Relaxed surfaces of ZnSnGa2As4 (I-42m)

Miller indices refer to the conventional cell with roughly a = 5.8 Å, c = 11.6 Å. A slab's termination, or an adsorbate's site, needn't be the most stable one. Unless it was free, the lattice is the bulk crystal's, which may come from another functional.

A (110) slab (12 As, 6 Ga, 3 Sn and 3 Zn atoms), relaxed in r2SCAN with the first 8 atoms held:
24
Lattice="7.075 0 0 -2.3847 6.661 0 0 0 24.5632" pbc="T T F"
As 3.57 2.468 11.213
Ga 3.538 0 11.313
Ga -1.192 3.331 11.313
As -1.16 5.799 11.413
Zn 0 0 13.35
As -0.11 2.446 13.35
Sn 2.345 3.331 13.35
As 2.35 5.94 13.35
As 3.447 2.554 6.943
As -1.266 5.873 7.025
Ga 3.252 0.281 7.705
Ga 5.522 3.505 7.705
Zn 2.458 3.251 9.119
Sn 7.056 0.013 9.255
As 0.059 2.623 9.296
As 2.241 5.722 9.296
As -1.114 5.767 15.3
Ga -1.165 3.29 15.44
Ga 1.2 6.649 15.44
As 3.58 2.461 15.485
Sn 6.765 0.218 17.002
Zn 2.017 3.562 16.964
As -0.147 2.69 17.612
As 2.108 5.893 17.612

A (102) slab (24 As, 12 Ga, 6 Sn and 6 Zn atoms), relaxed in r2SCAN:
48
Lattice="5.7605 0 0 0 16.3276 0 0 0 24.658" pbc="T T F"
As 4.265 1.94 6.926
As 4.346 10.199 6.95
As 4.198 14.321 6.99
As 4.171 6.226 7.075
Zn 5.41 12.313 7.612
Sn 5.456 4.057 7.683
Ga 5.467 8.212 7.74
Ga 5.434 16.252 7.682
Zn 3.019 2.052 9.111
Ga 3.024 14.291 9.134
As 1.619 0.027 9.163
Sn 2.989 10.274 9.177
As 1.45 12.381 9.243
Ga 2.949 6.142 9.256
As 1.616 4.068 9.406
As 1.498 8.119 9.355
As 4.33 2.151 11.232
As 4.483 6.167 11.212
Sn 0.102 0.024 11.313
Ga 0.1 12.276 11.321
As 4.332 14.231 11.266
Ga 0.075 4.104 11.383
Zn 0.083 8.218 11.377
As 4.456 10.237 11.364
Ga 2.956 2.096 13.275
Sn 2.982 6.176 13.345
Ga 2.98 10.252 13.337
As 1.576 12.291 13.294
Zn 2.963 14.309 13.281
As 1.602 0.034 13.446
As 1.45 4.049 13.426
As 1.452 8.297 13.392
As 4.496 2.132 15.252
As 4.378 14.408 15.303
Ga 0.069 0.058 15.402
As 4.331 10.146 15.414
Zn 0.139 4.148 15.547
As 4.5 6.173 15.495
Ga 0.143 8.237 15.524
Sn 0.109 12.254 15.481
Ga 2.587 14.316 16.918
Sn 2.575 2.143 16.975
Ga 2.554 6.276 16.976
Zn 2.53 10.215 17.046
As 1.291 16.302 17.583
As 1.385 4.26 17.732
As 1.317 8.207 17.668
As 1.466 12.328 17.708

A (103) slab (32 As, 16 Ga, 8 Sn and 8 Zn atoms), relaxed in r2SCAN:
64
Lattice="5.7605 0 0 0 20.7969 0 0 0 27.0987" pbc="T T F"
As 4.161 5.333 7.3
Sn 5.025 2.838 7.553
As 4.166 9.288 8.015
As 2.221 14.879 7.99
As 1.585 19.286 8.043
Ga 5.345 7.168 8.365
Ga 2.792 17.199 8.606
Zn 2.671 0.485 8.941
As 1.522 2.72 8.986
Zn 5.207 11.208 9.041
As 4.102 13.516 9.195
Ga 2.868 4.802 9.339
Ga 0.279 15.037 9.675
As 1.4 6.747 9.906
As 4.631 17.038 10.133
Sn 2.808 8.943 10.224
Sn 0.233 19.225 10.29
As 4.39 0.479 10.672
As 1.285 11.06 10.731
Ga 0.092 2.448 11.015
As 4.41 4.473 11.28
Ga 2.917 12.904 11.272
As 1.564 14.857 11.74
Zn 5.704 6.479 11.875
Zn 3.055 16.794 12.049
As 4.317 8.46 12.358
As 1.684 18.797 12.436
Ga 3.052 0.023 12.726
Ga 5.753 10.428 12.771
As 1.469 1.934 12.996
As 4.251 12.322 13.251
Sn 2.892 4.079 13.35
Sn 0.011 14.405 13.748
As 1.37 6.162 13.848
As 4.35 16.55 14.102
Ga 2.873 8.056 14.327
Ga 0.171 18.462 14.372
As 1.437 10.025 14.741
As 4.565 20.484 14.663
Zn 0.175 1.69 15.049
Zn 2.824 12.005 15.223
As 4.445 3.628 15.358
Ga 0.037 5.58 15.827
As 1.53 14.011 15.818
Ga 2.972 16.036 16.084
As 4.165 7.425 16.368
As 1.509 18.005 16.427
Sn 3.113 20.057 16.808
Sn 5.689 9.542 16.874
As 1.751 1.446 16.965
As 4.28 11.737 17.193
Ga 3.159 3.447 17.423
Ga 5.748 13.682 17.759
As 1.222 4.968 17.904
Zn 2.327 7.276 18.058
As 4.403 15.764 18.113
Zn 5.552 18 18.157
Ga 5.672 1.286 18.493
Ga 2.465 11.316 18.733
As 5.101 3.605 19.109
As 1.286 9.196 19.084
As 4.465 19.995 19.055
Sn 2.144 15.646 19.546
As 1.28 13.151 19.798

A (211) slab (20 As, 10 Ga, 5 Sn and 5 Zn atoms), relaxed in r2SCAN with the first 15 atoms held:
40
Lattice="7.075 0 0 0.0396 10.7899 0 0 0 26.6425" pbc="T T F"
As 2.39 2.214 11.184
Ga 3.577 8.483 11.541
As 1.264 9.244 11.959
Sn 2.385 4.63 12.169
As 7.005 5.449 12.503
Ga 1.192 0.777 12.798
As 5.955 1.614 13.031
Zn 0.04 7.714 13.427
As 4.775 8.382 13.699
Ga 5.922 3.862 14.055
As 3.61 4.622 14.473
Sn 4.73 0.009 14.684
As 2.275 0.828 15.018
Ga 3.577 6.946 15.312
As 1.264 7.782 15.546
As 2.125 3.877 7.279
As 1.072 0.067 7.794
Sn 4.209 2.536 7.78
Ga 3.392 0.031 8.326
As 6.978 6.847 8.421
Zn 2.069 5.828 8.709
Ga 1.173 2.283 8.96
As 6.012 3.174 9.489
Sn 0.201 9.148 9.564
As 4.813 10.01 10.086
Ga 6.004 5.54 10.233
As 3.635 6.247 10.504
Zn 4.752 1.56 10.926
Zn 2.496 3.053 16.083
As 0.108 3.774 16.232
Ga 1.292 9.955 16.699
As 5.903 0.077 17.055
Sn 0.174 6.208 17.247
Ga 5.476 2.507 17.419
As 4.826 7.082 17.456
Zn 4.266 9.381 18.057
As 3.4 3.095 18.43
Ga 3.342 5.512 18.493
As 2.07 9.373 18.998
As 1.543 6.926 19.405
